Relaxed structures from a DFT study of Cl at the coherent interface of Ir(111) with Ru(0001)

They can include metastable forms and reference structures, such as a clean host or a free molecule. Learned potentials proposed many of the starting structures, and made any amorphous part.

A periodic cell (ClIr71Ru48), relaxed in r2SCAN with the first 24 atoms held:
120
Lattice="8.1561 4.7089 0 -8.1561 4.7089 0 0 0 21.8295" pbc="T T T"
Ru -1.365 2.355 18.34
Ru 1.353 2.355 18.34
Ru 4.072 2.355 18.34
Ru -5.443 4.709 18.34
Ru -2.725 4.709 18.34
Ru -0.006 4.709 18.34
Ru 2.713 4.709 18.34
Ru 5.431 4.709 18.34
Ru 8.15 4.709 18.34
Ru -1.365 7.064 18.34
Ru 1.353 7.064 18.34
Ru 4.072 7.064 18.34
Ir -0.006 1.57 20.512
Ir 2.712 1.57 20.512
Ir -4.084 3.924 20.512
Ir -1.365 3.924 20.512
Ir 1.353 3.924 20.512
Ir 4.072 3.924 20.512
Ir 6.791 3.924 20.512
Ir -2.725 6.279 20.512
Ir -0.006 6.279 20.512
Ir 2.713 6.279 20.512
Ir 5.431 6.279 20.512
Ir 1.353 8.633 20.512
Ir 1.355 0.785 0.929
Ir -2.724 3.14 0.929
Ir -0.006 3.14 0.93
Ir 2.714 3.141 0.93
Ir 5.432 3.139 0.93
Ir -4.084 5.495 0.931
Ir -1.365 5.495 0.929
Ir 1.355 5.495 0.93
Ir 4.071 5.494 0.93
Ir 6.791 5.495 0.929
Ir -0.006 7.848 0.931
Ir 2.713 7.849 0.93
Ir -0.006 0.003 3.138
Ir -4.081 2.356 3.138
Ir -1.365 2.355 3.145
Ir 1.352 2.356 3.138
Ir 4.073 2.355 3.142
Ir -2.723 4.708 3.138
Ir -0.006 4.708 3.138
Ir 5.433 4.712 3.138
Ir 1.354 7.065 3.142
Ir -5.439 4.707 3.152
Ir 2.709 4.708 3.152
Ir -1.365 7.069 3.152
Ir -0.008 1.571 5.359
Ir 2.709 1.574 5.358
Ir -4.088 3.926 5.354
Ir -1.366 3.922 5.359
Ir 1.355 3.926 5.353
Ir 4.075 3.925 5.358
Ir 6.789 3.921 5.354
Ir -2.727 6.274 5.358
Ir -0.005 6.275 5.358
Ir 2.715 6.282 5.358
Ir 5.432 6.28 5.36
Ir 1.348 8.634 5.358
Ir -1.367 0.79 7.577
Ir 1.329 0.798 7.577
Ir -5.443 3.142 7.566
Ir -2.722 3.137 7.577
Ir -0.012 3.137 7.575
Ir 2.709 3.141 7.567
Ir 5.433 3.139 7.566
Ir -4.086 5.491 7.566
Ir -1.366 5.467 7.577
Ir 1.352 5.491 7.567
Ir 4.094 5.507 7.576
Ir -0.01 7.849 7.566
Ir 1.413 2.366 9.79
Ir 4.071 2.354 9.837
Ir -5.449 4.713 9.821
Ir 2.717 4.712 9.82
Ir 5.409 4.652 9.789
Ir -2.766 4.759 9.789
Ir 0.033 4.756 9.79
Ir -1.365 7.058 9.822
Ir 1.352 7.063 9.837
Ir 4.011 7.073 9.789
Ir 0.016 9.358 9.789
Cl -1.367 2.354 10.479
Ru 0.072 1.52 12.013
Ru 2.704 1.565 12
Ru -6.806 3.929 12.001
Ru -4.088 3.923 11.985
Ru 1.351 3.923 11.985
Ru 4.068 3.929 12
Ru 6.788 3.922 11.985
Ru -1.37 4.017 12.013
Ru 5.347 6.23 12.014
Ru -2.723 6.274 12.001
Ru -0.015 6.274 12
Ru 2.714 6.273 12
Ru -1.368 2.353 14.118
Ru 1.357 2.359 14.115
Ru 4.07 2.354 14.109
Ru -5.441 4.706 14.12
Ru -2.733 4.712 14.116
Ru -0.001 4.71 14.115
Ru 2.707 4.706 14.118
Ru 5.429 4.701 14.116
Ru -1.367 7.068 14.12
Ru 1.352 7.063 14.109
Ru 4.064 7.066 14.116
Ru -0.008 9.41 14.116
Ru -0.007 1.569 16.23
Ru 2.711 1.568 16.232
Ru -4.088 3.924 16.238
Ru -1.367 3.924 16.23
Ru 1.353 3.924 16.238
Ru 4.068 3.924 16.232
Ru 6.788 3.921 16.238
Ru -2.726 6.279 16.232
Ru -0.009 6.279 16.232
Ru 2.71 6.276 16.232
Ru 5.428 6.277 16.231
Ru 1.353 8.632 16.231

A periodic cell (ClIr71Ru48), relaxed in r2SCAN with the first 24 atoms held:
120
Lattice="8.1561 4.7089 0 -8.1561 4.7089 0 0 0 21.8295" pbc="T T T"
Ru -1.365 2.355 18.34
Ru 1.353 2.355 18.34
Ru 4.072 2.355 18.34
Ru -5.443 4.709 18.34
Ru -2.725 4.709 18.34
Ru -0.006 4.709 18.34
Ru 2.713 4.709 18.34
Ru 5.431 4.709 18.34
Ru 8.15 4.709 18.34
Ru -1.365 7.064 18.34
Ru 1.353 7.064 18.34
Ru 4.072 7.064 18.34
Ir -0.006 1.57 20.512
Ir 2.712 1.57 20.512
Ir -4.084 3.924 20.512
Ir -1.365 3.924 20.512
Ir 1.353 3.924 20.512
Ir 4.072 3.924 20.512
Ir 6.791 3.924 20.512
Ir -2.725 6.279 20.512
Ir -0.006 6.279 20.512
Ir 2.713 6.279 20.512
Ir 5.431 6.279 20.512
Ir 1.353 8.633 20.512
Ir 1.356 0.782 0.937
Ir -2.726 3.139 0.927
Ir -0.006 3.14 0.925
Ir 2.711 3.14 0.928
Ir 5.431 3.143 0.937
Ir -4.084 5.495 0.926
Ir -1.365 5.494 0.925
Ir 1.354 5.494 0.93
Ir 4.069 5.493 0.927
Ir 6.791 5.494 0.926
Ir -0.006 7.847 0.928
Ir 2.71 7.846 0.927
Ir -1.366 2.348 3.133
Ir 1.348 2.356 3.144
Ir 4.066 2.351 3.141
Ir -5.453 4.712 3.132
Ir -2.73 4.712 3.133
Ir -0.007 4.708 3.144
Ir 2.71 4.709 3.145
Ir 5.429 4.7 3.132
Ir 8.143 4.706 3.141
Ir -1.367 7.059 3.144
Ir 1.352 7.062 3.145
Ir 4.07 7.062 3.14
Ir -4.124 3.929 5.326
Ir -1.374 3.919 5.286
Ir 5.416 6.242 5.326
Ir -0.025 1.561 5.367
Ir 2.703 1.569 5.353
Ir 1.359 3.928 5.358
Ir 4.068 3.922 5.364
Ir -2.742 6.266 5.367
Ir 0 6.282 5.358
Ir 2.73 6.289 5.38
Ir -1.371 8.625 5.353
Ir 1.349 8.631 5.364
Cl -2.247 3.415 7.52
Ir 0.061 3.104 7.607
Ir 2.708 3.148 7.58
Ir 5.451 3.156 7.578
Ir 6.796 5.449 7.571
Ir -6.779 5.503 7.578
Ir -4.12 5.521 7.571
Ir 1.38 5.509 7.581
Ir 4.071 5.488 7.578
Ir -1.363 5.57 7.607
Ir -0.001 7.84 7.58
Ir 2.707 7.85 7.578
Ir 0.003 0.004 9.831
Ir 1.37 2.353 9.845
Ir 4.08 2.361 9.831
Ir -5.422 4.694 9.816
Ir -0.005 4.71 9.844
Ir 2.717 4.715 9.833
Ir 5.428 4.736 9.816
Ir -1.358 7.079 9.845
Ir 1.36 7.065 9.833
Ir 4.057 7.055 9.849
Ir -1.346 2.335 9.896
Ir -2.732 4.736 9.896
Ru -0.002 1.567 12.007
Ru 2.716 1.567 12.004
Ru -4.092 3.924 12.012
Ru -1.361 3.927 12.022
Ru 1.356 3.924 12.008
Ru 4.074 3.927 12.006
Ru 6.79 3.928 12.004
Ru -2.725 6.284 12.007
Ru -0.005 6.281 12.008
Ru 2.719 6.282 12.004
Ru 5.427 6.272 12.012
Ru 1.357 8.633 12.006
Ru -1.364 2.354 14.121
Ru 1.356 2.354 14.115
Ru 4.074 2.357 14.112
Ru -5.442 4.709 14.114
Ru -2.725 4.71 14.121
Ru -0.003 4.711 14.115
Ru 2.713 4.711 14.111
Ru 5.432 4.711 14.114
Ru 8.153 4.709 14.112
Ru -1.365 7.066 14.115
Ru 1.355 7.063 14.111
Ru 4.073 7.064 14.119
Ru -0.006 1.569 16.233
Ru 2.712 1.57 16.233
Ru -4.085 3.925 16.235
Ru -1.365 3.925 16.234
Ru 1.354 3.925 16.233
Ru 4.071 3.924 16.233
Ru 6.79 3.924 16.233
Ru -2.725 6.279 16.233
Ru -0.005 6.279 16.233
Ru 2.712 6.278 16.233
Ru 5.431 6.277 16.235
Ru 1.353 8.633 16.233

A periodic cell (ClIr72Ru48), relaxed in r2SCAN with the first 24 atoms held:
121
Lattice="8.1561 4.7089 0 -8.1561 4.7089 0 0 0 21.8295" pbc="T T T"
Ru -1.365 2.355 18.34
Ru 1.353 2.355 18.34
Ru 4.072 2.355 18.34
Ru -5.443 4.709 18.34
Ru -2.725 4.709 18.34
Ru -0.006 4.709 18.34
Ru 2.713 4.709 18.34
Ru 5.431 4.709 18.34
Ru 8.15 4.709 18.34
Ru -1.365 7.064 18.34
Ru 1.353 7.064 18.34
Ru 4.072 7.064 18.34
Ir -0.006 1.57 20.512
Ir 2.712 1.57 20.512
Ir -4.084 3.924 20.512
Ir -1.365 3.924 20.512
Ir 1.353 3.924 20.512
Ir 4.072 3.924 20.512
Ir 6.791 3.924 20.512
Ir -2.725 6.279 20.512
Ir -0.006 6.279 20.512
Ir 2.713 6.279 20.512
Ir 5.431 6.279 20.512
Ir 1.353 8.633 20.512
Ir 1.355 0.786 0.912
Ir -2.724 3.141 0.912
Ir -0.005 3.136 0.91
Ir 2.715 3.141 0.911
Ir 5.435 3.142 0.911
Ir -4.082 5.495 0.911
Ir -1.365 5.493 0.911
Ir 1.355 5.494 0.912
Ir 4.072 5.495 0.911
Ir 6.792 5.495 0.913
Ir -0.005 7.849 0.913
Ir 2.71 7.851 0.91
Ir -0.004 0.001 3.114
Ir -1.366 2.357 3.114
Ir 1.358 2.356 3.113
Ir 4.081 2.36 3.103
Ir -5.44 4.712 3.113
Ir -2.723 4.71 3.115
Ir -0.004 4.701 3.102
Ir 2.715 4.71 3.115
Ir 5.43 4.711 3.113
Ir -1.364 7.062 3.113
Ir 1.355 7.062 3.114
Ir 4.066 7.069 3.102
Ir -0.006 1.577 5.311
Ir 2.727 1.578 5.294
Ir -4.082 3.922 5.323
Ir -1.364 3.928 5.324
Ir 1.353 3.927 5.323
Ir 4.071 3.922 5.324
Ir 6.786 3.922 5.311
Ir -2.727 6.279 5.324
Ir -0.006 6.264 5.294
Ir 2.717 6.278 5.324
Ir 5.418 6.286 5.294
Ir 1.36 8.63 5.311
Ir 1.413 0.819 7.46
Ir -2.725 3.147 7.526
Ir -0.005 3.14 7.544
Ir 2.715 3.146 7.527
Ir 5.434 3.141 7.542
Ir -4.077 5.493 7.527
Ir -1.37 5.49 7.527
Ir 1.359 5.49 7.526
Ir 4.067 5.492 7.527
Ir 6.733 5.529 7.46
Ir -0.005 7.781 7.46
Ir 2.713 7.849 7.544
Ir 8.15 4.709 9.393
Ir -1.371 2.373 9.771
Ir 1.361 2.374 9.773
Ir 4.064 2.35 9.79
Ir -5.423 4.706 9.773
Ir -2.724 4.709 9.783
Ir -0.006 4.72 9.792
Ir 2.713 4.71 9.783
Ir 5.413 4.706 9.773
Ir -1.377 7.049 9.773
Ir 1.367 7.05 9.771
Ir 4.082 7.058 9.792
Cl 8.15 4.709 11.485
Ru 2.698 1.561 11.993
Ru -4.011 3.937 11.971
Ru 3.998 3.934 11.971
Ru -1.415 3.981 11.973
Ru 1.401 3.982 11.971
Ru -2.754 6.21 11.971
Ru 2.737 6.208 11.973
Ru -0.007 6.294 11.993
Ru 5.444 6.27 11.993
Ru -0.007 1.954 12.158
Ru 6.458 3.732 12.16
Ru 1.685 8.44 12.159
Ru 4.065 2.351 14.131
Ru -2.727 4.709 14.139
Ru -0.008 4.716 14.129
Ru 2.712 4.708 14.139
Ru 8.149 4.709 14.12
Ru 4.077 7.059 14.129
Ru -1.425 2.387 14.173
Ru 1.411 2.387 14.173
Ru -5.387 4.744 14.173
Ru 5.372 4.742 14.173
Ru -1.366 6.995 14.173
Ru 1.352 6.996 14.173
Ru -0.006 1.572 16.223
Ru 6.786 3.922 16.223
Ru 1.355 8.632 16.223
Ru 2.72 1.574 16.266
Ru -4.076 3.921 16.252
Ru -1.368 3.934 16.252
Ru 1.355 3.933 16.252
Ru 4.062 3.921 16.253
Ru -2.732 6.272 16.253
Ru -0.008 6.269 16.267
Ru 2.719 6.272 16.252
Ru 5.422 6.282 16.267

A slab (ClIr72Ru48), relaxed in r2SCAN with the first 24 atoms held:
121
Lattice="8.1561 4.7089 0 -8.1561 4.7089 0 0 0 32.53" pbc="T T F"
Ru -1.365 2.354 12.793
Ru 1.354 2.354 12.793
Ru 4.073 2.354 12.793
Ru -5.443 4.709 12.793
Ru -2.724 4.709 12.793
Ru -0.005 4.709 12.793
Ru 2.713 4.709 12.793
Ru 5.432 4.709 12.793
Ru 8.151 4.709 12.793
Ru -1.365 7.063 12.793
Ru 1.354 7.063 12.793
Ru 4.073 7.063 12.793
Ir -0.005 1.57 14.965
Ir 2.713 1.569 14.965
Ir -4.083 3.924 14.965
Ir -1.365 3.924 14.965
Ir 1.354 3.924 14.965
Ir 4.073 3.924 14.965
Ir 6.791 3.924 14.965
Ir -2.724 6.278 14.965
Ir -0.005 6.278 14.965
Ir 2.713 6.278 14.965
Ir 5.432 6.278 14.965
Ir 1.354 8.633 14.965
Cl 1.352 0.784 4.561
Ru -0.002 1.565 6.493
Ru 2.707 1.566 6.493
Ru -6.804 3.929 6.493
Ru -4.05 3.904 6.51
Ru -1.371 3.948 6.504
Ru 4.076 3.947 6.504
Ru 6.756 3.904 6.511
Ru 1.354 3.963 6.51
Ru -2.703 6.27 6.504
Ru -0.026 6.26 6.504
Ru 2.731 6.261 6.504
Ru 5.406 6.269 6.504
Ru -1.372 2.357 8.541
Ru 1.353 2.362 8.546
Ru 4.078 2.357 8.541
Ru -5.437 4.704 8.546
Ru -2.722 4.709 8.544
Ru -0.008 4.711 8.544
Ru 2.714 4.711 8.544
Ru 5.428 4.708 8.544
Ru 8.143 4.704 8.546
Ru -1.367 7.061 8.544
Ru 1.353 7.056 8.541
Ru 4.074 7.06 8.544
Ru -0.009 1.569 10.668
Ru 2.712 1.569 10.668
Ru -4.088 3.923 10.674
Ru -1.366 3.921 10.68
Ru 1.351 3.921 10.674
Ru 4.069 3.92 10.68
Ru 6.79 3.923 10.674
Ru -2.729 6.277 10.68
Ru -0.007 6.279 10.68
Ru 2.71 6.279 10.68
Ru 5.432 6.277 10.68
Ru 1.351 8.63 10.669
Ir -1.363 0.786 17.214
Ir 1.355 0.787 17.216
Ir -5.441 3.141 17.214
Ir -2.722 3.141 17.215
Ir -0.004 3.141 17.214
Ir 2.715 3.141 17.214
Ir 5.432 3.141 17.215
Ir -4.082 5.495 17.214
Ir -1.363 5.496 17.215
Ir 1.355 5.497 17.215
Ir 4.074 5.496 17.215
Ir -0.004 7.85 17.214
Ir -0.003 0.003 19.431
Ir -4.081 2.358 19.431
Ir -1.363 2.358 19.431
Ir 1.356 2.358 19.431
Ir 4.075 2.358 19.431
Ir -5.44 4.712 19.431
Ir -2.722 4.713 19.431
Ir -0.003 4.712 19.431
Ir 2.716 4.712 19.431
Ir 5.434 4.713 19.431
Ir -1.362 7.067 19.431
Ir 1.356 7.067 19.431
Ir -2.722 1.573 21.658
Ir -0.004 1.574 21.657
Ir 2.715 1.574 21.657
Ir -6.801 3.928 21.657
Ir -4.082 3.928 21.658
Ir -1.363 3.928 21.658
Ir 1.356 3.928 21.658
Ir 4.074 3.928 21.658
Ir 6.793 3.928 21.658
Ir -2.723 6.282 21.658
Ir -0.004 6.283 21.658
Ir 2.715 6.283 21.658
Ir -1.363 0.79 23.865
Ir 1.356 0.789 23.867
Ir -5.441 3.144 23.865
Ir -2.722 3.144 23.866
Ir -0.004 3.144 23.865
Ir 2.715 3.144 23.865
Ir 5.434 3.144 23.866
Ir -4.082 5.498 23.865
Ir -1.363 5.498 23.866
Ir 1.356 5.498 23.866
Ir 4.074 5.498 23.866
Ir -0.003 7.853 23.865
Ir -0.004 0.005 26.036
Ir -4.081 2.359 26.036
Ir -1.363 2.36 26.036
Ir 1.356 2.36 26.036
Ir 4.075 2.36 26.036
Ir -5.44 4.714 26.036
Ir -2.722 4.714 26.036
Ir -0.004 4.714 26.036
Ir 2.715 4.714 26.036
Ir 5.434 4.714 26.036
Ir -1.363 7.068 26.036
Ir 1.356 7.068 26.036

A slab (ClIr72Ru48), relaxed in r2SCAN with the first 24 atoms held:
121
Lattice="8.1561 4.7089 0 -8.1561 4.7089 0 0 0 32.53" pbc="T T F"
Ru -1.365 2.354 12.793
Ru 1.354 2.354 12.793
Ru 4.073 2.354 12.793
Ru -5.443 4.709 12.793
Ru -2.724 4.709 12.793
Ru -0.005 4.709 12.793
Ru 2.713 4.709 12.793
Ru 5.432 4.709 12.793
Ru 8.151 4.709 12.793
Ru -1.365 7.063 12.793
Ru 1.354 7.063 12.793
Ru 4.073 7.063 12.793
Ir -0.005 1.57 14.965
Ir 2.713 1.569 14.965
Ir -4.083 3.924 14.965
Ir -1.365 3.924 14.965
Ir 1.354 3.924 14.965
Ir 4.073 3.924 14.965
Ir 6.791 3.924 14.965
Ir -2.724 6.278 14.965
Ir -0.005 6.278 14.965
Ir 2.713 6.278 14.965
Ir 5.432 6.278 14.965
Ir 1.354 8.633 14.965
Cl 8.151 4.709 4.576
Ru -0.007 1.576 6.486
Ru 2.753 1.593 6.511
Ru -4.068 3.929 6.507
Ru -1.38 3.934 6.506
Ru 1.366 3.934 6.507
Ru 4.054 3.928 6.507
Ru 6.782 3.918 6.485
Ru -0.008 6.228 6.511
Ru -2.73 6.26 6.507
Ru 2.715 6.26 6.506
Ru 5.387 6.302 6.511
Ru 1.359 8.628 6.485
Ru -1.364 2.358 8.54
Ru 1.351 2.358 8.54
Ru 4.069 2.352 8.546
Ru -5.441 4.705 8.54
Ru -2.726 4.708 8.546
Ru -0.006 4.711 8.546
Ru 2.712 4.708 8.546
Ru 5.428 4.704 8.54
Ru -1.371 7.062 8.54
Ru 1.358 7.061 8.54
Ru 4.074 7.061 8.546
Ru 8.149 4.708 8.564
Ru -0.008 1.568 10.671
Ru 2.71 1.567 10.68
Ru -4.092 3.924 10.675
Ru -1.366 3.918 10.675
Ru 1.349 3.917 10.675
Ru 4.075 3.924 10.675
Ru 6.787 3.922 10.671
Ru -2.723 6.281 10.675
Ru -0.008 6.277 10.679
Ru 2.707 6.28 10.675
Ru 5.43 6.276 10.679
Ru 1.352 8.631 10.671
Ir 1.356 0.785 17.215
Ir -2.722 3.14 17.215
Ir -0.004 3.14 17.214
Ir 2.715 3.14 17.215
Ir 5.434 3.14 17.213
Ir -4.082 5.494 17.215
Ir -1.363 5.495 17.215
Ir 1.356 5.495 17.215
Ir 4.075 5.494 17.215
Ir 6.793 5.494 17.215
Ir -0.004 7.849 17.215
Ir 2.715 7.849 17.213
Ir -0.002 0.001 19.431
Ir -4.08 2.356 19.431
Ir -1.362 2.356 19.431
Ir 1.357 2.356 19.431
Ir 4.076 2.356 19.431
Ir -5.439 4.71 19.431
Ir -2.721 4.71 19.43
Ir -0.002 4.71 19.431
Ir 2.717 4.71 19.43
Ir 5.435 4.71 19.431
Ir -1.361 7.065 19.431
Ir 1.357 7.065 19.431
Ir -2.721 1.571 21.658
Ir -0.003 1.571 21.657
Ir 2.716 1.571 21.658
Ir -6.799 3.925 21.657
Ir -4.081 3.925 21.658
Ir -1.362 3.925 21.658
Ir 1.357 3.925 21.658
Ir 4.075 3.925 21.658
Ir 6.794 3.925 21.657
Ir -2.721 6.28 21.658
Ir -0.002 6.28 21.658
Ir 2.716 6.28 21.658
Ir -1.361 0.786 23.865
Ir 1.357 0.786 23.865
Ir -5.44 3.141 23.865
Ir -2.721 3.141 23.865
Ir -0.002 3.14 23.865
Ir 2.717 3.141 23.865
Ir 5.435 3.141 23.865
Ir -4.08 5.495 23.865
Ir -1.361 5.495 23.865
Ir 1.357 5.495 23.865
Ir 4.076 5.495 23.865
Ir -0.002 7.849 23.865
Ir -0.002 0.001 26.036
Ir -4.08 2.356 26.036
Ir -1.361 2.356 26.035
Ir 1.357 2.356 26.035
Ir 4.076 2.356 26.036
Ir -5.439 4.71 26.035
Ir -2.721 4.71 26.036
Ir -0.002 4.71 26.036
Ir 2.717 4.71 26.036
Ir 5.435 4.71 26.035
Ir -1.361 7.065 26.035
Ir 1.358 7.065 26.035

A slab (ClIr72Ru48), relaxed in r2SCAN with the first 24 atoms held:
121
Lattice="8.1561 4.7089 0 -8.1561 4.7089 0 0 0 32.53" pbc="T T F"
Ru -1.365 2.354 12.793
Ru 1.354 2.354 12.793
Ru 4.073 2.354 12.793
Ru -5.443 4.709 12.793
Ru -2.724 4.709 12.793
Ru -0.005 4.709 12.793
Ru 2.713 4.709 12.793
Ru 5.432 4.709 12.793
Ru 8.151 4.709 12.793
Ru -1.365 7.063 12.793
Ru 1.354 7.063 12.793
Ru 4.073 7.063 12.793
Ir -0.005 1.57 14.965
Ir 2.713 1.569 14.965
Ir -4.083 3.924 14.965
Ir -1.365 3.924 14.965
Ir 1.354 3.924 14.965
Ir 4.073 3.924 14.965
Ir 6.791 3.924 14.965
Ir -2.724 6.278 14.965
Ir -0.005 6.278 14.965
Ir 2.713 6.278 14.965
Ir 5.432 6.278 14.965
Ir 1.354 8.633 14.965
Ru -0.006 1.569 6.504
Ru 2.713 1.569 6.503
Ru -4.084 3.923 6.503
Ru -1.366 3.923 6.503
Ru 1.353 3.923 6.503
Ru 4.071 3.923 6.503
Ru 6.791 3.923 6.503
Ru -2.725 6.277 6.503
Ru -0.006 6.278 6.503
Ru 2.713 6.277 6.503
Ru 5.431 6.278 6.503
Ru 1.353 8.632 6.503
Ru -1.365 2.354 8.545
Ru 1.354 2.354 8.544
Ru 4.072 2.354 8.545
Ru -5.443 4.708 8.545
Ru -2.724 4.708 8.544
Ru -0.006 4.708 8.545
Ru 2.713 4.708 8.544
Ru 5.432 4.708 8.545
Ru 8.15 4.708 8.545
Ru -1.365 7.063 8.544
Ru 1.354 7.063 8.544
Ru 4.072 7.063 8.544
Ru -0.008 1.568 10.675
Ru 2.711 1.568 10.675
Ru -4.086 3.922 10.675
Ru -1.367 3.922 10.676
Ru 1.352 3.922 10.676
Ru 4.07 3.922 10.675
Ru 6.789 3.922 10.676
Ru -2.726 6.277 10.675
Ru -0.008 6.277 10.675
Ru 2.711 6.277 10.675
Ru 5.43 6.277 10.675
Ru 1.352 8.631 10.676
Ir 1.357 0.785 17.215
Ir -5.44 3.14 17.213
Ir -2.723 3.141 17.214
Ir -0.003 3.142 17.216
Ir 2.716 3.141 17.214
Ir 5.433 3.14 17.213
Ir -4.081 5.494 17.213
Ir -1.363 5.495 17.213
Ir 1.356 5.495 17.213
Ir 4.074 5.494 17.213
Ir 6.792 5.494 17.215
Ir -0.004 7.848 17.214
Ir -0.002 0.003 19.431
Ir -4.078 2.355 19.431
Ir -1.361 2.356 19.431
Ir 1.357 2.356 19.43
Ir 4.073 2.354 19.431
Ir -5.444 4.712 19.429
Ir -2.719 4.709 19.431
Ir -0.003 4.706 19.429
Ir 2.714 4.709 19.431
Ir 5.439 4.713 19.429
Ir -1.361 7.068 19.431
Ir 1.357 7.068 19.431
Ir -4.084 3.928 21.648
Ir 4.078 3.927 21.648
Ir -0.002 6.276 21.648
Ir -2.723 1.573 21.662
Ir -0.003 1.571 21.653
Ir 2.719 1.574 21.661
Ir -1.366 3.926 21.662
Ir 1.36 3.927 21.661
Ir 6.794 3.923 21.662
Ir -2.721 6.28 21.658
Ir 2.717 6.28 21.658
Ir 1.355 8.631 21.662
Ir -1.359 0.788 23.86
Ir 1.355 0.789 23.859
Ir -5.436 3.143 23.854
Ir -2.701 3.131 23.902
Ir -0.001 3.138 23.859
Ir 2.699 3.131 23.9
Ir 5.433 3.142 23.854
Ir -4.081 5.492 23.855
Ir -1.358 5.497 23.854
Ir 1.354 5.497 23.855
Ir 4.076 5.493 23.854
Ir -0.001 7.873 23.902
Ir -5.406 4.692 26.024
Ir -2.721 4.73 26.037
Ir -0.002 4.75 26.024
Ir 2.717 4.729 26.036
Ir 5.401 4.691 26.024
Ir -4.064 7.057 26.036
Ir -1.377 7.056 26.036
Ir 1.373 7.056 26.036
Ir 4.06 7.056 26.036
Ir -1.407 2.382 26.059
Ir 1.405 2.384 26.058
Ir -0.002 9.367 26.059
Cl -0.005 1.57 27.944

A slab (ClIr71Ru48), relaxed in r2SCAN with the first 24 atoms held:
120
Lattice="8.1561 4.7089 0 -8.1561 4.7089 0 0 0 32.53" pbc="T T F"
Ru -1.365 2.354 12.793
Ru 1.354 2.354 12.793
Ru 4.073 2.354 12.793
Ru -5.443 4.709 12.793
Ru -2.724 4.709 12.793
Ru -0.005 4.709 12.793
Ru 2.713 4.709 12.793
Ru 5.432 4.709 12.793
Ru 8.151 4.709 12.793
Ru -1.365 7.063 12.793
Ru 1.354 7.063 12.793
Ru 4.073 7.063 12.793
Ir -0.005 1.57 14.965
Ir 2.713 1.569 14.965
Ir -4.083 3.924 14.965
Ir -1.365 3.924 14.965
Ir 1.354 3.924 14.965
Ir 4.073 3.924 14.965
Ir 6.791 3.924 14.965
Ir -2.724 6.278 14.965
Ir -0.005 6.278 14.965
Ir 2.713 6.278 14.965
Ir 5.432 6.278 14.965
Ir 1.354 8.633 14.965
Ru -0.007 1.569 6.504
Ru 2.712 1.569 6.504
Ru -4.085 3.923 6.504
Ru -1.366 3.923 6.504
Ru 1.353 3.923 6.504
Ru 4.072 3.923 6.504
Ru 6.79 3.923 6.504
Ru -2.725 6.278 6.504
Ru -0.006 6.278 6.504
Ru 2.712 6.278 6.504
Ru 5.431 6.278 6.504
Ru 1.353 8.632 6.504
Ru -1.366 2.354 8.546
Ru 1.353 2.354 8.545
Ru 4.072 2.354 8.545
Ru -5.443 4.708 8.545
Ru -2.725 4.708 8.546
Ru -0.006 4.708 8.545
Ru 2.713 4.708 8.546
Ru 5.431 4.708 8.545
Ru 8.15 4.708 8.546
Ru -1.365 7.063 8.545
Ru 1.353 7.063 8.545
Ru 4.072 7.063 8.545
Ru -0.008 1.568 10.676
Ru 2.711 1.568 10.676
Ru -4.086 3.922 10.676
Ru -1.367 3.923 10.676
Ru 1.352 3.922 10.675
Ru 4.07 3.923 10.676
Ru 6.789 3.922 10.676
Ru -2.727 6.277 10.676
Ru -0.008 6.277 10.676
Ru 2.711 6.277 10.675
Ru 5.429 6.277 10.676
Ru 1.351 8.632 10.676
Ir 1.357 0.785 17.215
Ir -5.441 3.141 17.215
Ir -2.722 3.139 17.213
Ir -0.004 3.14 17.208
Ir 2.716 3.139 17.215
Ir 5.434 3.14 17.215
Ir -4.081 5.494 17.211
Ir -1.363 5.496 17.215
Ir 1.356 5.496 17.215
Ir 4.073 5.494 17.214
Ir 6.792 5.495 17.213
Ir -0.004 7.849 17.211
Ir -0.002 0.005 19.426
Ir -4.078 2.355 19.427
Ir -1.358 2.358 19.435
Ir 1.355 2.357 19.426
Ir 4.075 2.354 19.426
Ir -5.434 4.71 19.44
Ir -2.717 4.709 19.426
Ir -0.003 4.708 19.426
Ir 2.71 4.707 19.436
Ir 5.435 4.713 19.427
Ir -1.36 7.07 19.44
Ir 1.355 7.065 19.426
Ir -2.721 1.571 21.66
Ir -0.003 1.57 21.658
Ir 2.715 1.574 21.663
Ir -4.083 3.928 21.65
Ir -1.363 3.926 21.658
Ir 1.363 3.929 21.651
Ir 4.085 3.925 21.652
Ir 6.795 3.922 21.65
Ir -2.727 6.28 21.651
Ir -0.001 6.278 21.663
Ir 2.721 6.288 21.652
Ir 1.354 8.629 21.651
Ir -5.443 3.152 23.847
Ir -4.086 5.489 23.849
Ir -2.712 7.842 23.847
Ir -0.011 7.848 23.849
Ir -1.36 0.822 23.893
Ir 1.337 0.809 23.884
Ir -2.69 3.124 23.893
Ir -0.027 3.126 23.868
Ir 2.702 3.143 23.871
Ir -1.353 5.467 23.884
Ir 1.352 5.481 23.871
Ir 4.092 5.505 23.86
Ir 1.35 2.339 26.047
Ir -4.098 2.367 25.996
Ir -5.44 4.693 26.028
Ir -2.759 4.732 26
Ir -0.021 4.713 26.047
Ir 2.764 4.738 26.01
Ir 5.436 4.69 25.996
Ir -4.07 7.064 26.031
Ir -1.377 7.073 26.028
Ir 1.362 7.074 26.031
Ir -0.003 9.376 26
Cl 0.214 3.266 27.925
